Relaxed surfaces of BaNi2P8 (I4/mmm)

Miller indices refer to the conventional cell with roughly a = 6.5 Å, c = 10.6 Å. A slab's termination, or an adsorbate's site, needn't be the most stable one. Unless it was free, the lattice is the bulk crystal's, which may come from another functional.

A (001) slab (6 Ba, 12 Ni and 48 P atoms), relaxed in r2SCAN with the first 24 atoms held:
66
Lattice="6.6589 0 0 0 13.3179 0 0 0 30.2427" pbc="T T F"
Ba 3.329 3.329 12.714
Ba 3.329 9.988 12.714
P 1.555 0 13.934
P 5.104 0 13.934
P 0 1.555 13.934
P 0 5.104 13.934
P 1.555 6.659 13.934
P 5.104 6.659 13.934
P 0 8.214 13.934
P 0 11.763 13.934
Ni 3.329 0 15.121
Ni 0 3.329 15.121
Ni 3.329 6.659 15.121
Ni 0 9.988 15.121
P 3.329 1.775 16.309
P 1.775 3.329 16.309
P 4.884 3.329 16.309
P 3.329 4.884 16.309
P 3.329 8.433 16.309
P 1.775 9.988 16.309
P 4.884 9.988 16.309
P 3.329 11.543 16.309
Ba 0 0 17.528
Ba 0 6.659 17.528
Ba 0 12.642 8.446
P 3.329 11.515 9.132
P 3.329 8.473 9.24
P 1.811 9.989 9.227
P 4.848 9.989 9.227
P 3.329 1.804 9.263
P 1.825 3.327 9.343
P 4.834 3.327 9.343
P 3.329 4.83 9.45
Ni 0 3.31 10.439
Ni 3.329 6.706 10.446
Ni 0 10.015 10.417
Ni 3.329 13.279 10.375
P 0 1.497 11.471
P 0 5.118 11.505
P 1.536 6.686 11.512
P 5.123 6.686 11.512
P 0 8.242 11.538
P 1.563 13.292 11.513
P 5.096 13.292 11.513
P 0 11.759 11.569
P 3.329 1.746 18.705
P 1.794 3.303 18.73
P 4.865 3.303 18.73
P 3.329 4.87 18.738
P 1.767 10.015 18.729
P 4.892 10.015 18.729
P 3.329 11.547 18.674
P 3.329 8.491 18.772
Ni 0 3.282 19.797
Ni 3.329 6.679 19.803
Ni 3.329 13.291 19.826
Ni 0 10.027 19.867
P 0 5.159 20.793
P 1.505 6.662 20.899
P 5.154 6.662 20.899
P 1.519 0 21.015
P 5.14 0 21.015
P 0 1.516 21.002
P 0 8.184 20.98
P 0 11.791 21.111
Ba 3.329 10.664 21.796

A (001) slab (3 Ba, 6 Ni and 24 P atoms), relaxed in r2SCAN with the first 11 atoms held:
33
Lattice="6.6589 0 0 0 6.6589 0 0 0 29.0228" pbc="T T F"
Ba 3.329 3.329 12.714
P 1.555 0 13.934
P 5.104 0 13.934
P 0 1.555 13.934
P 0 5.104 13.934
Ni 3.329 0 15.121
Ni 0 3.329 15.121
P 3.329 1.775 16.309
P 1.775 3.329 16.309
P 4.884 3.329 16.309
P 3.329 4.884 16.309
Ba 0 0 8.531
P 3.329 1.806 9.113
P 1.806 3.329 9.113
P 4.853 3.329 9.113
P 3.329 4.853 9.113
Ni 3.329 0 10.321
Ni 0 3.329 10.321
P 1.559 0 11.495
P 5.1 0 11.495
P 0 1.559 11.495
P 0 5.1 11.495
Ba 0 0 18.089
P 3.329 1.777 18.734
P 1.777 3.329 18.734
P 4.882 3.329 18.734
P 3.329 4.882 18.734
Ni 3.329 0 19.842
Ni 0 3.329 19.842
P 1.518 0 21.005
P 5.141 0 21.005
P 0 1.518 21.005
P 0 5.141 21.005

A (114) slab (6 Ba, 12 Ni and 48 P atoms), relaxed in r2SCAN with the first 23 atoms held:
66
Lattice="9.4172 0 0 4.7086 10.5764 0 0 0 29.773" pbc="T T F"
Ba 9.417 2.191 12.743
P 3.609 3.726 13.329
P 5.808 3.726 13.329
P 5.808 8.999 13.3
P 13.026 8.999 13.3
Ni 7.063 5.383 13.815
Ni 11.771 5.383 13.815
P 3.609 1.768 14.33
P 5.808 1.768 14.33
P 3.609 7.041 14.301
P 5.808 7.041 14.301
Ba 9.417 8.575 14.887
P 8.318 4.806 15.443
P 10.517 4.806 15.443
P 5.808 10.109 15.472
P 13.026 10.109 15.472
Ni 2.354 1.191 15.958
Ni 7.063 1.191 15.958
P 8.318 2.848 16.444
P 10.517 2.848 16.444
P 5.808 8.151 16.473
P 13.026 8.151 16.473
Ba 4.709 4.383 17.03
P 3.699 4.231 8.248
P 5.718 4.231 8.248
Ba 4.709 1.117 8.476
P 1.116 1.527 8.806
P 8.301 1.527 8.806
Ni 2.366 3.19 9.605
Ni 7.052 3.19 9.605
P 5.767 10.415 10.174
P 13.067 10.415 10.174
P 8.369 4.607 10.437
P 10.466 4.607 10.437
Ba 4.709 7.094 10.481
P 3.611 2.601 11.188
P 5.806 2.601 11.188
P 8.337 7.913 11.243
P 10.497 7.913 11.243
Ni 7.05 9.583 11.687
Ni 11.784 9.583 11.687
P 3.623 0.633 12.136
P 5.794 0.633 12.136
P 8.285 5.928 12.168
P 10.55 5.928 12.168
P 3.583 0.559 17.556
P 5.834 0.559 17.556
P 8.321 5.86 17.639
P 10.513 5.86 17.639
Ni 7.043 7.489 18.026
Ni 11.791 7.489 18.026
P 8.348 9.124 18.407
P 10.486 9.124 18.407
P 8.33 3.892 18.597
P 10.505 3.892 18.597
P 3.666 1.717 19.401
P 5.751 1.717 19.401
Ba 4.709 9.934 19.466
P 3.628 6.781 19.639
P 5.789 6.781 19.639
Ni 2.361 3.195 20.089
Ni 7.056 3.195 20.089
P 3.646 4.83 20.57
P 5.771 4.83 20.57
P 8.431 2.253 21.477
P 10.403 2.253 21.477
